Relaxed crystal structures

Tm2Co3Ga9 (Cmcm), relaxed in r2SCAN:
{"group": "Cmcm", "cell": {"a": 12.539, "b": 7.261, "c": 9.285}, "sites": [["Tm", "8g", 0.165, 0.1672, 0.25], ["Co", "4a", 0, 0, 0], ["Co", "8e", 0.3287, 0, 0], ["Ga", "4c", 0, 0.8798, 0.25], ["Ga", "8f", 0, 0.3345, 0.0594], ["Ga", "8g", 0.1072, 0.5573, 0.25], ["Ga", "16h", 0.1665, 0.1673, 0.5714]]}

Tm2Ir3Ga9 (Cmcm), relaxed in r2SCAN:
{"group": "Cmcm", "cell": {"a": 12.953, "b": 7.486, "c": 9.409}, "sites": [["Tm", "8g", 0.1649, 0.1665, 0.25], ["Ir", "4a", 0, 0, 0], ["Ir", "8e", 0.3284, 0, 0], ["Ga", "4c", 0, 0.8717, 0.25], ["Ga", "8f", 0, 0.3331, 0.069], ["Ga", "8g", 0.1039, 0.5587, 0.25], ["Ga", "16h", 0.1669, 0.167, 0.5799]]}

Ho3Pd2Ga9 (Immm), relaxed in r2SCAN:
{"group": "Immm", "cell": {"a": 4.238, "b": 9.424, "c": 12.453}, "sites": [["Ho", "2a", 0, 0, 0], ["Ho", "4i", 0, 0, 0.3033], ["Pd", "4h", 0, 0.19, 0.5], ["Ga", "2d", 0.5, 0, 0.5], ["Ga", "8l", 0, 0.2808, 0.1374], ["Ga", "8l", 0, 0.3677, 0.3427]]}

Dy2Ru3Ga9 (Cmcm), relaxed in r2SCAN:
{"group": "Cmcm", "cell": {"a": 12.755, "b": 7.503, "c": 9.666}, "sites": [["Dy", "8g", 0.1618, 0.1629, 0.25], ["Ru", "4a", 0, 0, 0], ["Ru", "8e", 0.323, 0, 0], ["Ga", "4c", 0, 0.8661, 0.25], ["Ga", "8f", 0, 0.3399, 0.0628], ["Ga", "8g", 0.1073, 0.5537, 0.25], ["Ga", "16h", 0.1631, 0.1748, 0.5751]]}

Sm2Co3Ga9 (Cmcm), relaxed in r2SCAN:
{"group": "Cmcm", "cell": {"a": 12.67, "b": 7.35, "c": 9.467}, "sites": [["Sm", "8g", 0.165, 0.1672, 0.25], ["Co", "4a", 0, 0, 0], ["Co", "8e", 0.3295, 0, 0], ["Ga", "4c", 0, 0.8755, 0.25], ["Ga", "8f", 0, 0.3364, 0.0558], ["Ga", "8g", 0.1051, 0.5594, 0.25], ["Ga", "16h", 0.1652, 0.1687, 0.5687]]}

Sm2Rh3Ga9 (Cmcm), relaxed in r2SCAN:
{"group": "Cmcm", "cell": {"a": 13.012, "b": 7.554, "c": 9.555}, "sites": [["Sm", "8g", 0.1647, 0.166, 0.25], ["Rh", "4a", 0, 0, 0], ["Rh", "8e", 0.3289, 0, 0], ["Ga", "4c", 0, 0.8709, 0.25], ["Ga", "8f", 0, 0.3362, 0.0632], ["Ga", "8g", 0.1035, 0.5592, 0.25], ["Ga", "16h", 0.1655, 0.1692, 0.5763]]}

Tb3Ni2Ga9 (Immm), relaxed in r2SCAN:
{"group": "Immm", "cell": {"a": 4.136, "b": 9.72, "c": 12.085}, "sites": [["Tb", "2a", 0, 0, 0], ["Tb", "4i", 0, 0, 0.3185], ["Ni", "4h", 0, 0.2185, 0.5], ["Ga", "2d", 0.5, 0, 0.5], ["Ga", "8l", 0, 0.2802, 0.1249], ["Ga", "8l", 0, 0.3685, 0.3393]]}

Sc3Rh2Ga9 (Immm), relaxed in r2SCAN:
{"group": "Immm", "cell": {"a": 4.115, "b": 9.339, "c": 11.944}, "sites": [["Sc", "2a", 0, 0, 0], ["Sc", "4i", 0, 0, 0.2964], ["Rh", "4h", 0, 0.1705, 0.5], ["Ga", "2d", 0.5, 0, 0.5], ["Ga", "8l", 0, 0.2852, 0.1373], ["Ga", "8l", 0, 0.3676, 0.3494]]}
